Relaxed structures from a DFT study of In on S's site in free-standing monolayer 2H-MoS2

They can include metastable forms and reference structures, such as a clean host or a free molecule. Learned potentials proposed many of the starting structures, and made any amorphous part.

A slab (InMo36S71, net moment 1 μB), relaxed in HSE06:
108
Lattice="18.902 0 0 -9.451 16.3696 0 0 0 19" pbc="T T F"
S 0 1.831 7.249
S 3.182 1.82 7.282
S 15.719 1.819 7.281
S -1.584 4.558 7.299
S 1.584 4.556 7.302
S -4.716 15.449 7.339
S 4.717 15.45 7.34
S -7.896 15.458 7.314
S 7.897 15.459 7.315
S 6.312 1.82 7.351
S 9.451 1.82 7.363
S 12.59 1.82 7.35
S 4.735 4.552 7.354
S 7.879 4.551 7.37
S 11.022 4.551 7.37
S 14.167 4.552 7.352
S -3.158 7.275 7.36
S 0 7.276 7.351
S 3.158 7.274 7.362
S 6.305 7.279 7.376
S 9.451 7.28 7.381
S 12.596 7.279 7.375
S -4.732 10.003 7.375
S -1.578 10 7.366
S 1.578 10 7.366
S 4.732 10.003 7.376
S 7.879 10.006 7.382
S 11.023 10.007 7.382
S -6.312 12.732 7.367
S -3.151 12.724 7.362
S 0 12.725 7.363
S 3.152 12.724 7.363
S 6.312 12.732 7.367
S 9.451 12.733 7.371
S -1.571 15.455 7.356
S 1.572 15.455 7.356
Mo 0.002 0.075 8.821
Mo 1.586 2.681 8.78
Mo 17.314 2.685 8.778
Mo 3.139 0.011 8.856
Mo 6.299 0 8.895
Mo 12.603 0 8.895
Mo 15.764 0.011 8.857
Mo 4.721 2.723 8.886
Mo 7.875 2.726 8.911
Mo 11.027 2.726 8.911
Mo 14.181 2.723 8.884
Mo 0 5.43 8.867
Mo 3.148 5.44 8.89
Mo 15.754 5.441 8.889
Mo 6.301 5.454 8.916
Mo 9.451 5.456 8.923
Mo 12.601 5.454 8.915
Mo -4.725 8.181 8.92
Mo -1.575 8.174 8.906
Mo 1.575 8.174 8.906
Mo 4.725 8.181 8.921
Mo 7.876 8.187 8.929
Mo 11.026 8.187 8.929
Mo -6.304 10.92 8.924
Mo -3.151 10.91 8.916
Mo 0 10.907 8.912
Mo 3.151 10.91 8.916
Mo 6.304 10.92 8.925
Mo 9.451 10.922 8.929
Mo -4.729 13.644 8.903
Mo -1.576 13.639 8.907
Mo 1.576 13.639 8.908
Mo 4.73 13.644 8.903
Mo -7.887 13.663 8.906
Mo 7.887 13.663 8.907
Mo 0 16.367 8.906
S 3.094 1.805 10.407
S 6.286 1.815 10.446
S 12.616 1.815 10.445
S 15.808 1.807 10.406
S -1.544 4.459 10.391
S 1.543 4.457 10.392
S 4.713 4.532 10.445
S 14.189 4.533 10.443
S 0 7.239 10.437
S -7.905 15.55 10.41
S -4.746 15.474 10.428
S 4.747 15.475 10.428
S 7.907 15.55 10.409
S 9.451 1.814 10.457
S 7.872 4.54 10.465
S 11.03 4.541 10.465
S -3.141 7.252 10.453
S 3.14 7.251 10.454
S 6.296 7.27 10.47
S 9.451 7.274 10.475
S 12.606 7.27 10.469
S -4.724 10.004 10.467
S -1.574 9.992 10.458
S 1.574 9.992 10.459
S 4.724 10.004 10.468
S 7.875 10.011 10.476
S 11.027 10.011 10.476
S -3.154 12.736 10.456
S 0 12.73 10.456
S 3.155 12.736 10.456
S -6.308 12.756 10.458
S 6.308 12.756 10.459
S 9.451 12.757 10.464
S -1.581 15.461 10.45
S 1.581 15.461 10.45
In 0.002 1.902 11.751

A slab (InMo36S71, charge -1, net moment 2 μB), relaxed in HSE06:
108
Lattice="18.902 0 0 -9.451 16.3696 0 0 0 19" pbc="T T F"
S 0 1.818 7.346
S 3.174 1.811 7.38
S 6.308 1.82 7.437
S 9.451 1.82 7.45
S 12.594 1.82 7.437
S 15.728 1.811 7.379
S 4.729 4.55 7.436
S 14.173 4.55 7.436
S -1.58 4.572 7.38
S 1.58 4.571 7.38
S -3.154 7.281 7.437
S 0 7.29 7.426
S 3.154 7.281 7.438
S -4.726 10.004 7.45
S -1.576 10.009 7.443
S 1.576 10.009 7.443
S 4.726 10.004 7.45
S -6.298 12.727 7.438
S -3.146 12.729 7.443
S 0 12.732 7.445
S 3.147 12.729 7.443
S 6.299 12.727 7.438
S 9.451 12.729 7.437
S -7.858 15.444 7.381
S 7.858 15.444 7.381
S -4.712 15.453 7.426
S -1.57 15.458 7.443
S 1.571 15.458 7.443
S 4.713 15.453 7.426
S 7.877 4.548 7.452
S 11.025 4.548 7.452
S 6.302 7.277 7.452
S 9.451 7.276 7.457
S 12.6 7.277 7.452
S 7.876 10.003 7.452
S 11.027 10.003 7.452
Mo 0 0.009 8.872
Mo 3.146 0.004 8.948
Mo 15.756 0.004 8.948
Mo -1.569 2.724 8.87
Mo 1.569 2.724 8.871
Mo 0 5.451 8.948
Mo 6.301 -0.001 8.983
Mo 9.451 -0.001 8.993
Mo 12.601 -0.001 8.982
Mo 4.717 2.724 8.969
Mo 7.874 2.727 8.995
Mo 11.029 2.727 8.995
Mo 14.185 2.724 8.968
Mo -3.143 5.451 8.969
Mo 3.143 5.451 8.969
Mo 6.298 5.455 8.994
Mo 9.451 5.456 9.002
Mo 12.605 5.455 8.994
Mo -4.722 8.184 8.995
Mo -1.574 8.186 8.983
Mo 1.575 8.186 8.983
Mo 4.723 8.184 8.995
Mo 7.875 8.186 9.002
Mo 11.027 8.186 9.002
Mo -6.3 10.917 8.996
Mo -3.149 10.914 8.994
Mo 0 10.914 8.992
Mo 3.149 10.914 8.994
Mo 6.3 10.917 8.996
Mo 9.451 10.917 8.995
Mo -4.724 13.642 8.983
Mo -1.574 13.641 8.992
Mo 1.575 13.641 8.992
Mo 4.725 13.642 8.983
Mo -7.876 13.651 8.97
Mo 7.877 13.651 8.97
S 3.082 1.817 10.486
S 6.282 1.816 10.53
S 9.451 1.817 10.542
S 12.62 1.816 10.53
S 15.819 1.817 10.485
S -1.538 4.49 10.486
S 1.538 4.489 10.486
S 4.707 4.537 10.523
S 7.87 4.544 10.544
S 11.032 4.544 10.544
S 14.195 4.536 10.522
S -3.139 7.261 10.53
S 0 7.257 10.515
S 3.139 7.261 10.53
S 6.295 7.272 10.544
S 9.451 7.276 10.549
S 12.608 7.272 10.544
S -4.723 10.005 10.542
S -1.573 9.999 10.537
S 1.574 9.999 10.537
S 4.723 10.005 10.542
S 7.876 10.011 10.545
S 11.027 10.011 10.545
S -3.153 12.736 10.537
S 0 12.732 10.54
S 3.154 12.736 10.537
S -6.307 12.75 10.531
S 6.308 12.75 10.531
S 9.451 12.754 10.523
S -7.907 15.522 10.487
S -4.741 15.47 10.515
S -1.58 15.461 10.537
S 1.58 15.461 10.537
S 4.742 15.47 10.515
S 7.908 15.522 10.488
In 0.003 1.833 11.654

A slab (InMo36S71, charge +1), relaxed in rev-vdW-DF2:
108
Lattice="19.0201 0 0 -9.5101 16.4719 0 0 0 19" pbc="T T F"
S 0 1.83 7.132
S 3.17 1.852 7.199
S 15.85 1.853 7.199
S -1.605 4.564 7.199
S 1.604 4.564 7.199
S 0 7.321 7.241
S -7.945 15.545 7.2
S 7.944 15.545 7.199
S -4.754 15.556 7.242
S 4.754 15.556 7.242
S 6.339 1.84 7.26
S 9.51 1.837 7.27
S 12.68 1.84 7.259
S 4.762 4.579 7.26
S 7.927 4.579 7.275
S 11.093 4.579 7.275
S 14.258 4.579 7.259
S -3.179 7.315 7.259
S 3.179 7.315 7.259
S 6.344 7.32 7.275
S 9.51 7.321 7.28
S 12.675 7.321 7.275
S -4.762 10.063 7.27
S -1.589 10.064 7.259
S 1.589 10.064 7.259
S 4.761 10.062 7.27
S 7.927 10.062 7.276
S 11.092 10.063 7.276
S -6.35 12.807 7.26
S -3.175 12.809 7.259
S 0 12.811 7.259
S 3.174 12.809 7.259
S 6.349 12.807 7.26
S 9.51 12.803 7.26
S -1.585 15.561 7.259
S 1.585 15.561 7.259
Mo 0 0.056 8.719
Mo -1.537 2.717 8.719
Mo 1.536 2.717 8.718
Mo 3.137 0.018 8.774
Mo 6.329 0.006 8.82
Mo 9.51 0.003 8.83
Mo 12.69 0.006 8.82
Mo 15.883 0.019 8.774
Mo 4.735 2.747 8.818
Mo 7.92 2.747 8.839
Mo 11.1 2.747 8.838
Mo 14.284 2.747 8.817
Mo 0 5.453 8.773
Mo 3.162 5.472 8.818
Mo 6.337 5.489 8.842
Mo 9.51 5.491 8.848
Mo 12.682 5.489 8.841
Mo 15.858 5.473 8.817
Mo -1.586 8.224 8.82
Mo 1.585 8.224 8.82
Mo 4.754 8.23 8.839
Mo 7.925 8.236 8.848
Mo 11.095 8.236 8.848
Mo 14.266 8.23 8.839
Mo -3.173 10.98 8.83
Mo 0 10.977 8.825
Mo 3.172 10.98 8.83
Mo 6.344 10.985 8.839
Mo 9.51 10.984 8.842
Mo 12.676 10.985 8.839
Mo -4.766 13.732 8.82
Mo -1.589 13.729 8.825
Mo 1.588 13.729 8.825
Mo 4.766 13.732 8.82
Mo 7.936 13.742 8.818
Mo 11.083 13.742 8.818
S 3.078 1.826 10.339
S 15.942 1.827 10.339
S -1.536 4.498 10.338
S 1.536 4.498 10.338
S -7.968 15.638 10.339
S 7.968 15.638 10.339
S 6.317 1.829 10.393
S 9.51 1.828 10.404
S 12.703 1.829 10.393
S 4.74 4.567 10.396
S 7.92 4.572 10.412
S 11.099 4.572 10.412
S 14.279 4.567 10.395
S -3.158 7.301 10.393
S 0 7.279 10.367
S 3.157 7.301 10.393
S 6.334 7.318 10.412
S 9.51 7.321 10.418
S 12.685 7.318 10.412
S -4.753 10.067 10.404
S -1.583 10.055 10.391
S 1.583 10.056 10.391
S 4.753 10.067 10.404
S 7.924 10.072 10.413
S 11.096 10.071 10.413
S -6.351 12.831 10.394
S -3.178 12.818 10.392
S 0 12.811 10.391
S 3.178 12.818 10.391
S 6.35 12.832 10.393
S 9.51 12.828 10.396
S -4.791 15.577 10.368
S -1.595 15.56 10.392
S 1.595 15.56 10.391
S 4.79 15.577 10.367
In 0.007 1.83 11.868

A slab (InMo36S71, net moment 1 μB), relaxed in rev-vdW-DF2:
108
Lattice="19.0201 0 0 -9.5101 16.4719 0 0 0 19" pbc="T T F"
S 0 1.842 7.248
S 3.202 1.835 7.286
S 15.818 1.835 7.286
S -1.597 4.577 7.305
S 1.597 4.577 7.305
S -4.744 15.547 7.345
S 4.745 15.547 7.345
S -7.945 15.557 7.32
S 7.945 15.558 7.32
S 6.353 1.833 7.356
S 9.51 1.832 7.37
S 12.667 1.833 7.356
S 4.766 4.582 7.357
S 7.929 4.581 7.377
S 11.091 4.581 7.377
S 14.254 4.582 7.357
S -3.178 7.32 7.367
S 0 7.319 7.355
S 3.178 7.32 7.367
S 6.345 7.327 7.384
S 9.51 7.328 7.39
S 12.675 7.327 7.384
S -4.762 10.067 7.384
S -1.588 10.062 7.373
S 1.588 10.062 7.373
S 4.762 10.067 7.384
S 7.929 10.072 7.391
S 11.091 10.072 7.391
S -6.351 12.813 7.375
S -3.171 12.804 7.371
S 0 12.804 7.371
S 3.171 12.804 7.371
S 6.35 12.813 7.375
S 9.51 12.816 7.379
S -1.581 15.552 7.363
S 1.581 15.552 7.363
Mo 0 0.085 8.846
Mo 1.593 2.693 8.805
Mo 17.427 2.693 8.805
Mo 3.16 0.017 8.88
Mo 6.339 0.001 8.922
Mo 12.681 0.001 8.922
Mo 15.86 0.017 8.88
Mo 4.752 2.741 8.909
Mo 7.925 2.745 8.938
Mo 11.096 2.745 8.938
Mo 14.269 2.741 8.909
Mo 0 5.457 8.887
Mo 3.167 5.473 8.914
Mo 6.34 5.489 8.943
Mo 12.68 5.489 8.943
Mo 15.854 5.473 8.914
Mo -4.754 8.232 8.948
Mo -1.584 8.223 8.932
Mo 1.584 8.223 8.932
Mo 4.754 8.232 8.948
Mo -3.171 10.978 8.945
Mo 0 10.974 8.94
Mo 3.171 10.979 8.945
Mo -4.759 13.731 8.931
Mo -1.586 13.724 8.936
Mo 1.586 13.724 8.936
Mo 4.759 13.731 8.931
Mo -7.935 13.753 8.933
Mo 7.935 13.753 8.933
Mo 0 16.47 8.934
Mo 9.51 5.492 8.951
Mo 7.925 8.241 8.959
Mo 11.095 8.241 8.959
Mo -6.343 10.99 8.953
Mo 6.343 10.99 8.953
Mo 9.51 10.994 8.958
S -1.552 4.48 10.432
S 1.552 4.48 10.432
S 3.113 1.82 10.451
S 6.324 1.827 10.492
S 9.51 1.826 10.505
S 12.696 1.827 10.492
S 15.907 1.82 10.451
S 4.742 4.561 10.49
S 7.921 4.57 10.513
S 11.099 4.57 10.513
S 14.278 4.561 10.49
S -3.159 7.295 10.5
S 0 7.277 10.481
S 3.159 7.295 10.5
S 6.335 7.316 10.518
S 9.51 7.321 10.525
S 12.685 7.316 10.518
S -4.753 10.067 10.516
S -1.583 10.052 10.506
S 1.583 10.052 10.506
S 4.753 10.067 10.516
S 7.924 10.076 10.526
S 11.096 10.076 10.526
S -6.348 12.839 10.507
S -3.174 12.817 10.504
S 0 12.809 10.504
S 3.174 12.817 10.504
S 6.348 12.839 10.507
S 9.51 12.843 10.512
S -4.777 15.575 10.475
S -1.592 15.559 10.498
S 1.592 15.558 10.498
S 4.777 15.575 10.475
S -7.956 15.654 10.453
S 7.956 15.654 10.453
In 0.004 1.896 11.752

A slab (InMo36S71, charge -1, net moment 2 μB), relaxed in rev-vdW-DF2:
108
Lattice="19.0201 0 0 -9.5101 16.4719 0 0 0 19" pbc="T T F"
S 0.001 1.83 7.347
S 3.186 1.828 7.377
S 6.344 1.831 7.428
S 9.509 1.831 7.438
S 12.675 1.831 7.425
S 15.835 1.828 7.373
S -1.591 4.59 7.373
S 1.591 4.589 7.375
S 4.758 4.577 7.427
S 7.925 4.576 7.443
S 11.093 4.576 7.44
S 14.262 4.577 7.423
S -3.174 7.325 7.424
S 0 7.331 7.412
S 3.174 7.324 7.426
S 6.341 7.321 7.443
S 9.509 7.321 7.447
S 12.679 7.322 7.44
S -4.757 10.067 7.437
S -1.586 10.071 7.428
S 1.586 10.07 7.429
S 4.756 10.066 7.438
S 7.925 10.066 7.443
S 11.095 10.066 7.442
S -6.339 12.808 7.428
S -3.167 12.809 7.43
S 0 12.812 7.431
S 3.167 12.809 7.429
S 6.34 12.808 7.427
S 9.51 12.81 7.428
S -7.916 15.545 7.379
S 7.917 15.545 7.376
S -4.746 15.552 7.415
S -1.582 15.555 7.43
S 1.581 15.555 7.429
S 4.746 15.551 7.413
Mo -0.001 0.018 8.897
Mo -1.571 2.738 8.893
Mo 1.571 2.737 8.896
Mo 3.163 0.006 8.96
Mo 6.339 -0.002 8.992
Mo 15.859 0.005 8.957
Mo 4.745 2.741 8.981
Mo 7.922 2.742 9.005
Mo 11.098 2.742 9.003
Mo 14.275 2.74 8.977
Mo -3.161 5.485 8.977
Mo -0.001 5.481 8.956
Mo 3.16 5.484 8.98
Mo 6.335 5.488 9.005
Mo 9.51 5.489 9.012
Mo 12.684 5.488 9.002
Mo -4.751 8.235 9.003
Mo -1.583 8.236 8.988
Mo 1.583 8.236 8.989
Mo 4.751 8.235 9.005
Mo 7.924 8.237 9.013
Mo 11.096 8.237 9.012
Mo -6.339 10.986 9.005
Mo -3.168 10.982 9
Mo 0 10.981 8.997
Mo 3.168 10.982 9.001
Mo 6.339 10.986 9.005
Mo 9.51 10.987 9.005
Mo -7.926 13.739 8.982
Mo -4.754 13.729 8.992
Mo -1.585 13.726 8.998
Mo 1.585 13.726 8.997
Mo 4.754 13.728 8.99
Mo 7.926 13.739 8.981
Mo 0 16.47 9.001
Mo 3.171 16.47 8.989
S 3.101 1.827 10.521
S 15.918 1.827 10.518
S -1.549 4.518 10.517
S 1.546 4.518 10.519
S -0.001 7.3 10.542
S -7.956 15.62 10.521
S -4.772 15.568 10.546
S 4.773 15.567 10.543
S 7.956 15.62 10.521
S 6.321 1.826 10.561
S 9.511 1.826 10.57
S 12.7 1.826 10.558
S 4.735 4.565 10.555
S 7.919 4.571 10.575
S 11.102 4.571 10.573
S 14.285 4.564 10.551
S -3.157 7.306 10.557
S 3.156 7.306 10.56
S 6.333 7.318 10.575
S 9.511 7.321 10.579
S 12.688 7.317 10.573
S -4.751 10.067 10.57
S -1.583 10.061 10.563
S 1.582 10.061 10.564
S 4.751 10.068 10.571
S 7.924 10.074 10.575
S 11.096 10.074 10.575
S -6.346 12.83 10.561
S -3.172 12.815 10.565
S 0 12.811 10.565
S 3.173 12.816 10.564
S 6.346 12.831 10.561
S 9.51 12.835 10.556
S -1.59 15.557 10.565
S 1.591 15.557 10.564
In 0 1.834 11.653
